Relaxed crystal structures

Ag6Au7 (R-3m), relaxed in r2SCAN:
{"group": "R-3m", "cell": {"a": 5.489, "c": 27.791}, "sites": [["Ag", "6c", 0, 0, 0.1669], ["Ag", "6c", 0, 0, 0.345], ["Ag", "6c", 0, 0, 0.4503], ["Au", "3a", 0, 0, 0], ["Au", "18h", 0.1651, 0.8349, 0.7475]]}

Ag2Au3Zn3 (Immm), relaxed in r2SCAN:
{"group": "Immm", "cell": {"a": 3.629, "b": 4.183, "c": 16.906}, "sites": [["Ag", "4i", 0, 0, 0.2461], ["Au", "2a", 0, 0, 0], ["Au", "4j", 0.5, 0, 0.3793], ["Zn", "2c", 0.5, 0.5, 0], ["Zn", "4j", 0.5, 0, 0.1246]]}

Ag2Au3Zn3 (P4mm), relaxed in r2SCAN:
{"group": "P4mm", "cell": {"a": 3.075, "c": 13.579}, "sites": [["Au", "1a", 0, 0, 0], ["Zn", "1b", 0.5, 0.5, 0.1161], ["Au", "1a", 0, 0, 0.2383], ["Zn", "1b", 0.5, 0.5, 0.3597], ["Au", "1a", 0, 0, 0.4818], ["Zn", "1b", 0.5, 0.5, 0.6012], ["Ag", "1a", 0, 0, 0.7206], ["Ag", "1b", 0.5, 0.5, 0.8589]]}

Ag2Au3Zn3 (Immm), relaxed in PBEsol:
{"group": "Immm", "cell": {"a": 3.708, "b": 4.101, "c": 16.473}, "sites": [["Ag", "4i", 0, 0, 0.2469], ["Au", "2a", 0, 0, 0], ["Au", "4j", 0.5, 0, 0.3795], ["Zn", "2c", 0.5, 0.5, 0], ["Zn", "4j", 0.5, 0, 0.126]]}

Ag2Au3Zn3 (P4mm), relaxed in PBEsol:
{"group": "P4mm", "cell": {"a": 3.054, "c": 13.427}, "sites": [["Au", "1a", 0, 0, 0], ["Zn", "1b", 0.5, 0.5, 0.1167], ["Au", "1a", 0, 0, 0.2392], ["Zn", "1b", 0.5, 0.5, 0.3614], ["Au", "1a", 0, 0, 0.4841], ["Zn", "1b", 0.5, 0.5, 0.6045], ["Ag", "1a", 0, 0, 0.7231], ["Ag", "1b", 0.5, 0.5, 0.8603]]}

SrAg2Au4 (I4/mmm), relaxed in r2SCAN:
{"group": "I4/mmm", "cell": {"a": 7.246, "c": 5.417}, "sites": [["Sr", "2a", 0, 0, 0], ["Ag", "4d", 0, 0.5, 0.25], ["Au", "8h", 0.3049, 0.3049, 0]]}

Ag5Au3 (Cmmm), relaxed in r2SCAN:
{"group": "Cmmm", "cell": {"a": 8.185, "b": 8.26, "c": 4.108}, "sites": [["Au", "2a", 0, 0, 0], ["Au", "4h", 0.2501, 0, 0.5], ["Ag", "2b", 0.5, 0, 0], ["Ag", "4e", 0.25, 0.25, 0], ["Ag", "4j", 0, 0.2509, 0.5]]}

Ag3Au2 (P-1), relaxed in r2SCAN:
{"group": "P-1", "cell": {"a": 5.045, "b": 5.819, "c": 6.489, "alpha": 77.05, "beta": 75.09, "gamma": 72.78}, "sites": [["Ag", "1a", 0, 0, 0], ["Ag", "2i", 0.1984, 0.3002, 0.6006], ["Ag", "2i", 0.4008, 0.0993, 0.2002], ["Au", "2i", 0.1994, 0.8006, 0.5983], ["Au", "2i", 0.4031, 0.5998, 0.1981], ["Ag", "1c", 0, 0.5, 0]]}
